Relaxed structures: Fm-3m Ag(110) on Pm-3m NbO(100)

3 cells of Ag(110) on 2 of NbO(100), with [001] along [010]; the film is strained by +3.1% and −2.8% in the plane and −0.6% along its normal. The learned potential PET-MAD placed the film on the substrate, for up to three pairs of terminations. DFT then relaxed up to 6 Å on each side of the interface, with the rest of the substrate held and the rest of the film rigid, and the same atoms of each slab alone.

The interface (Ag24Nb18O18), relaxed in r2SCAN+rVV10:
60
Lattice="4.2084 0 0 0 8.4168 0 0 0 35.84" pbc="T T F"
O 2.096 0.006 6.56
O 4.202 2.11 6.561
O 2.096 4.214 6.56
O 4.202 6.318 6.561
Nb 2.103 2.116 6.69
Nb 2.103 6.325 6.69
Nb 4.204 2.11 8.582
Nb 2.101 4.202 8.583
Nb 4.204 6.319 8.582
Nb 2.101 8.41 8.583
O 4.204 0.006 8.752
O 4.204 4.214 8.752
O 2.093 0.007 10.776
Nb 2.101 2.11 10.848
O 4.203 2.107 10.777
O 2.093 4.215 10.776
Nb 2.101 6.318 10.848
O 4.203 6.315 10.777
Nb 2.101 4.218 12.85
Nb 2.101 8.41 12.849
O 4.204 0.004 12.938
Nb 4.2 2.11 12.87
O 4.205 4.215 12.938
Nb 4.2 6.316 12.883
O 2.098 0.004 14.954
Nb 2.097 2.111 15.044
O 4.2 2.106 15.004
O 2.097 4.217 14.966
O 4.201 6.313 15.035
Nb 2.097 6.314 15.088
Nb 2.092 0.03 17.007
Nb 2.092 4.17 17.032
O 4.197 0.017 17.082
Nb 4.205 2.108 17.096
Nb 0.001 6.326 17.145
O 4.197 4.21 17.164
Ag 2.1 1.748 19.234
Ag 2.1 7.068 19.363
Ag 2.099 4.433 19.732
Ag 4.205 0.212 20.564
Ag 4.204 2.971 20.801
Ag 4.204 5.853 20.86
Ag 2.101 1.595 22.2
Ag 2.101 7.238 22.25
Ag 2.102 4.413 22.422
Ag 4.205 0.214 23.649
Ag 4.205 2.986 23.709
Ag 4.206 5.839 23.729
Ag 2.102 1.61 25.146
Ag 2.102 4.416 25.146
Ag 2.102 7.221 25.146
Ag 4.204 0.209 26.553
Ag 4.204 3.014 26.553
Ag 4.204 5.82 26.553
Ag 2.098 1.606 28.056
Ag 2.098 4.412 28.056
Ag 2.098 7.218 28.056
Ag 4.2 0.203 29.353
Ag 4.2 3.008 29.353
Ag 4.2 5.814 29.353

The strained slab of Fm-3m Ag(110) alone (Ag24), relaxed in r2SCAN+rVV10:
24
Lattice="4.2084 0 0 0 8.4168 0 0 0 23.04" pbc="T T F"
Ag 2.116 1.584 6.586
Ag 2.116 4.389 6.586
Ag 2.116 7.195 6.586
Ag 0.012 0.182 7.881
Ag 0.012 2.988 7.881
Ag 0.012 5.793 7.881
Ag 2.117 1.589 9.371
Ag 2.117 4.395 9.37
Ag 2.117 7.2 9.37
Ag 0.013 0.187 10.78
Ag 0.013 2.993 10.78
Ag 0.013 5.798 10.78
Ag 2.117 1.59 12.24
Ag 2.117 4.395 12.24
Ag 2.117 7.201 12.24
Ag 0.012 0.188 13.648
Ag 0.012 2.994 13.648
Ag 0.012 5.8 13.648
Ag 2.114 1.586 15.151
Ag 2.114 4.391 15.151
Ag 2.114 7.197 15.151
Ag 0.008 0.182 16.447
Ag 0.008 2.988 16.447
Ag 0.008 5.793 16.447

The interface (Ag24Nb18O18), relaxed in r2SCAN+rVV10:
60
Lattice="4.2084 0 0 0 8.4168 0 0 0 38.4" pbc="T T F"
O 4.2 0.013 7.666
O 4.2 4.221 7.666
Nb 4.202 2.119 8.227
Nb 2.091 4.194 8.227
Nb 4.202 6.328 8.227
Nb 2.091 8.402 8.227
Nb 2.103 2.11 10.116
Nb 2.103 6.318 10.116
O 2.093 0.004 10.28
O 4.205 2.092 10.28
O 2.093 4.212 10.28
O 4.205 6.3 10.28
O 4.205 0.001 12.377
Nb 0 2.104 12.405
Nb 2.103 4.193 12.405
O 4.205 4.209 12.377
Nb 0 6.312 12.405
Nb 2.103 8.402 12.405
Nb 2.103 2.1 14.423
Nb 2.103 6.309 14.419
O 4.208 2.094 14.495
O 2.102 4.204 14.497
O 4.207 6.303 14.496
O 2.102 8.412 14.496
O 4.208 4.203 16.516
O 4.208 8.407 16.515
Nb 4.207 2.097 16.647
Nb 2.103 4.203 16.666
Nb 4.207 6.306 16.658
Nb 2.104 8.404 16.665
Nb 2.103 2.097 18.649
O 4.207 2.095 18.665
O 2.103 4.198 18.686
Nb 2.103 6.306 18.668
O 4.207 6.304 18.685
O 2.103 8.414 18.685
Ag 4.199 4.843 20.878
Ag 4.199 7.691 20.887
Ag 4.2 2.058 21.014
Ag 2.095 6.266 22.099
Ag 2.095 0.649 22.194
Ag 2.095 3.468 22.189
Ag 4.199 2.057 23.723
Ag 4.199 4.863 23.662
Ag 4.199 7.667 23.666
Ag 2.095 0.648 25.097
Ag 2.095 3.465 25.095
Ag 2.095 6.264 25.064
Ag 4.199 2.056 26.525
Ag 4.199 4.861 26.525
Ag 4.199 7.667 26.525
Ag 2.093 0.654 27.933
Ag 2.093 3.46 27.933
Ag 2.093 6.265 27.933
Ag 4.195 2.052 29.436
Ag 4.195 4.857 29.436
Ag 4.195 7.663 29.436
Ag 2.089 0.648 30.733
Ag 2.089 3.454 30.733
Ag 2.089 6.259 30.733
